Relaxed structures from a DFT study of RhH(CO)2 adsorbed on Al/Rh-terminated RhAl(110)

They can include metastable forms and reference structures, such as a clean host or a free molecule. Learned potentials proposed many of the starting structures, and made any amorphous part.

A slab (Al32C2HO2Rh33), relaxed in rev-vdW-DF2 with the first 32 atoms held:
70
Lattice="10.3569 0 0 -3.4523 9.7646 0 0 0 25" pbc="T T F"
Rh 0.863 1.221 6
Al 3.452 1.221 6
Rh 6.042 1.221 6
Al 8.631 1.221 6
Al 0 3.662 6
Rh 2.589 3.662 6
Al 5.178 3.662 6
Rh 7.768 3.662 6
Rh -0.863 6.103 6
Al 1.726 6.103 6
Rh 4.315 6.103 6
Al 6.905 6.103 6
Al -1.726 8.544 6
Rh 0.863 8.544 6
Al 3.452 8.544 6
Rh 6.042 8.544 6
Al 0 0 8.114
Rh 2.589 0 8.114
Al 5.178 0 8.114
Rh 7.768 0 8.114
Rh -0.863 2.441 8.114
Al 1.726 2.441 8.114
Rh 4.315 2.441 8.114
Al 6.905 2.441 8.114
Al -1.726 4.882 8.114
Rh 0.863 4.882 8.114
Al 3.452 4.882 8.114
Rh 6.042 4.882 8.114
Rh -2.589 7.324 8.114
Al 0 7.324 8.114
Rh 2.589 7.324 8.114
Al 5.179 7.324 8.114
Rh 0.863 1.222 10.185
Rh 6.026 1.222 10.202
Rh 2.625 3.64 10.215
Al 0.007 3.668 10.241
Rh 7.766 3.663 10.186
Rh -0.866 6.105 10.177
Al 1.724 6.092 10.235
Rh 4.318 6.102 10.185
Al 6.904 6.114 10.245
Al -1.739 8.539 10.239
Rh 0.861 8.542 10.187
Rh 6.016 8.564 10.2
Al 3.451 1.217 10.265
Al 8.633 1.23 10.253
Al 5.187 3.672 10.259
Al 3.45 8.541 10.258
Rh -0.833 2.46 12.247
Rh 0.868 4.884 12.242
Rh 2.583 7.282 12.238
Rh 7.765 7.327 12.248
Rh -0.899 9.747 12.241
Rh 7.811 0.004 12.316
Al 6.956 2.498 12.344
Rh 6.045 4.918 12.253
Al 1.71 2.451 12.421
Rh 4.292 2.474 12.383
Al -1.707 4.908 12.44
Al 3.445 4.893 12.442
Al -0.023 7.291 12.444
Al 1.678 9.656 12.376
Al 5.183 7.339 12.453
Al 6.899 9.755 12.459
H 7.514 0.42 13.998
Rh 5.895 1.184 14.232
C 4.294 2.306 14.522
O 3.581 2.758 15.336
C 5.777 0.056 15.777
O 2.233 9.091 16.66

A slab (Al32C2HO2Rh33), relaxed in rev-vdW-DF2 with the first 32 atoms held:
70
Lattice="10.3569 0 0 -3.4523 9.7646 0 0 0 25" pbc="T T F"
Rh 0.863 1.221 6
Al 3.452 1.221 6
Rh 6.042 1.221 6
Al 8.631 1.221 6
Al 0 3.662 6
Rh 2.589 3.662 6
Al 5.178 3.662 6
Rh 7.768 3.662 6
Rh -0.863 6.103 6
Al 1.726 6.103 6
Rh 4.315 6.103 6
Al 6.905 6.103 6
Al -1.726 8.544 6
Rh 0.863 8.544 6
Al 3.452 8.544 6
Rh 6.042 8.544 6
Al 0 0 8.114
Rh 2.589 0 8.114
Al 5.178 0 8.114
Rh 7.768 0 8.114
Rh -0.863 2.441 8.114
Al 1.726 2.441 8.114
Rh 4.315 2.441 8.114
Al 6.905 2.441 8.114
Al -1.726 4.882 8.114
Rh 0.863 4.882 8.114
Al 3.452 4.882 8.114
Rh 6.042 4.882 8.114
Rh -2.589 7.324 8.114
Al 0 7.324 8.114
Rh 2.589 7.324 8.114
Al 5.179 7.324 8.114
Rh 0.864 1.219 10.186
Al 3.463 1.223 10.245
Rh 6.069 1.203 10.2
Al 5.178 3.648 10.239
Al 0.003 3.671 10.241
Rh 2.592 3.66 10.177
Rh 7.769 3.662 10.185
Rh -0.895 6.129 10.214
Al 1.716 6.097 10.235
Rh 4.314 6.1 10.187
Rh 0.861 8.546 10.185
Rh 6.048 8.53 10.201
Al 8.639 1.226 10.253
Al 6.902 6.1 10.265
Al 3.45 8.541 10.258
Al -1.72 8.555 10.259
Rh 4.319 2.439 12.248
Rh -0.855 2.476 12.247
Rh 6.036 4.842 12.241
Rh 0.863 4.887 12.242
Rh 2.552 7.304 12.238
Rh 2.621 0.015 12.253
Rh 7.757 0.042 12.315
Al 0.036 0.067 12.345
Al 1.744 2.468 12.44
Al 3.429 4.849 12.444
Al -1.712 4.87 12.421
Al 5.092 7.241 12.377
Rh -2.551 7.312 12.383
Al 0.011 7.32 12.442
Al 5.191 0.009 12.453
Al 6.897 2.432 12.459
H 4.794 9.664 13.996
Rh 6.057 8.393 14.233
C 7.642 7.253 14.523
O -2.054 6.721 15.334
C 5.032 7.91 15.779
O 4.378 7.583 16.666

A slab (Al32C2HO2Rh33), relaxed in rev-vdW-DF2 with the first 32 atoms held:
70
Lattice="10.3569 0 0 -3.4523 9.7646 0 0 0 25" pbc="T T F"
Rh 0.863 1.221 6
Al 3.452 1.221 6
Rh 6.042 1.221 6
Al 8.631 1.221 6
Al 0 3.662 6
Rh 2.589 3.662 6
Al 5.178 3.662 6
Rh 7.768 3.662 6
Rh -0.863 6.103 6
Al 1.726 6.103 6
Rh 4.315 6.103 6
Al 6.905 6.103 6
Al -1.726 8.544 6
Rh 0.863 8.544 6
Al 3.452 8.544 6
Rh 6.042 8.544 6
Al 0 0 8.114
Rh 2.589 0 8.114
Al 5.178 0 8.114
Rh 7.768 0 8.114
Rh -0.863 2.441 8.114
Al 1.726 2.441 8.114
Rh 4.315 2.441 8.114
Al 6.905 2.441 8.114
Al -1.726 4.882 8.114
Rh 0.863 4.882 8.114
Al 3.452 4.882 8.114
Rh 6.042 4.882 8.114
Rh -2.589 7.324 8.114
Al 0 7.324 8.114
Rh 2.589 7.324 8.114
Al 5.179 7.324 8.114
Rh 0.863 1.22 10.181
Rh 6.042 1.221 10.222
Rh 2.629 3.634 10.213
Al 0.013 3.669 10.236
Rh 7.771 3.667 10.18
Rh -0.863 6.103 10.174
Al 1.724 6.088 10.236
Rh 4.315 6.103 10.181
Al 6.907 6.117 10.236
Al -1.739 8.537 10.236
Rh 0.859 8.539 10.179
Rh 6.002 8.572 10.213
Al 3.447 1.209 10.26
Al 8.636 1.233 10.261
Al 5.188 3.67 10.261
Al 3.443 8.536 10.26
Rh -0.821 2.466 12.243
Rh 0.871 4.876 12.24
Rh 6.051 4.93 12.243
Rh 2.579 7.276 12.242
Rh 7.759 7.329 12.24
Rh -0.904 9.74 12.242
Al 1.721 2.443 12.435
Rh 4.3 2.452 12.371
Al 6.998 2.573 12.358
Al 3.448 4.888 12.434
Al 5.182 7.319 12.435
Al 1.634 9.635 12.356
Al -3.446 9.763 12.434
Rh 4.331 9.754 12.371
Al -1.695 4.926 12.46
Al -0.031 7.279 12.46
Rh 6.044 1.224 14.146
C 7.613 0.104 14.538
C 4.468 2.334 14.539
O 3.753 2.835 15.318
O 4.87 9.359 15.317
H 6.052 1.235 15.748

A slab (Al32C2HO2Rh33), relaxed in rev-vdW-DF2 with the first 32 atoms held:
70
Lattice="10.3569 0 0 -3.4523 9.7646 0 0 0 25" pbc="T T F"
Rh 0.863 1.221 6
Al 3.452 1.221 6
Rh 6.042 1.221 6
Al 8.631 1.221 6
Al 0 3.662 6
Rh 2.589 3.662 6
Al 5.178 3.662 6
Rh 7.768 3.662 6
Rh -0.863 6.103 6
Al 1.726 6.103 6
Rh 4.315 6.103 6
Al 6.905 6.103 6
Al -1.726 8.544 6
Rh 0.863 8.544 6
Al 3.452 8.544 6
Rh 6.042 8.544 6
Al 0 0 8.114
Rh 2.589 0 8.114
Al 5.178 0 8.114
Rh 7.768 0 8.114
Rh -0.863 2.441 8.114
Al 1.726 2.441 8.114
Rh 4.315 2.441 8.114
Al 6.905 2.441 8.114
Al -1.726 4.882 8.114
Rh 0.863 4.882 8.114
Al 3.452 4.882 8.114
Rh 6.042 4.882 8.114
Rh -2.589 7.324 8.114
Al 0 7.324 8.114
Rh 2.589 7.324 8.114
Al 5.179 7.324 8.114
Rh 0.862 1.224 10.185
Al 3.457 1.216 10.25
Rh 6.045 1.214 10.198
Al 8.636 1.223 10.235
Al -0.003 3.658 10.248
Rh 2.58 3.663 10.182
Al 5.178 3.664 10.239
Rh 7.772 3.659 10.183
Rh -0.86 6.097 10.184
Al 1.718 6.091 10.241
Rh 4.298 6.113 10.19
Al 6.899 6.105 10.246
Al -1.722 8.542 10.242
Rh 0.886 8.537 10.204
Rh 6.046 8.55 10.183
Al 3.464 8.553 10.265
Rh 9.484 2.421 12.248
Rh 4.308 2.459 12.242
Rh 6.043 4.879 12.243
Rh -2.581 7.316 12.248
Rh -0.875 9.758 12.245
Rh 0.86 4.876 12.251
Rh 2.613 7.295 12.313
Rh 4.337 9.735 12.29
Al 1.724 2.43 12.413
Al 6.894 2.43 12.416
Al 3.47 4.887 12.431
Al 8.622 4.873 12.424
Al 0.003 7.332 12.408
Al 5.2 7.321 12.486
Al 6.897 9.741 12.455
Al 5.144 0.043 12.555
H 2.487 7.259 14.023
Rh 3.035 8.924 14.525
C 7.274 0.714 15.217
O 7.71 1.62 15.786
C 1.918 8.567 16.006
O 1.199 8.434 16.895
